Relaxed structures: Ni3Ga7 with Pt on 2 of 6 Ni sites and Bi on 7 of 14 Ga sites

The cell and atoms relaxed within their starting symmetry. The learned potential PET-MAD chose the sites of any additives.

The crystal (Bi7Ga7Ni4Pt2), relaxed in r2SCAN:
20
Lattice="7.5546 -0.3148 -0.2613 -2.8042 8.1674 1.2554 -2.5699 -2.9138 6.6793" pbc="T T T"
Bi 6.573 1.763 0.428
Bi 2.74 0.615 0.498
Pt 3.109 5.192 0.71
Bi -1.616 5.235 0.835
Ni 1.518 3.098 1.006
Ga 1.215 5.321 2.271
Ga 3.456 3.122 2.486
Ni -0.738 6.529 2.948
Bi -3.266 7.253 2.893
Ga 0.4 2.835 3.111
Pt -2.005 2.14 3.378
Bi 3.461 -0.274 3.53
Ga -1.626 4.63 4.19
Ni 0.647 5.238 4.575
Bi 0.549 0.494 5.018
Ga 1.714 3.192 5.223
Ni -3.441 3.447 5.153
Bi -4.311 5.907 5.559
Ga -1.745 1.888 5.946
Ga -0.407 4.554 6.652
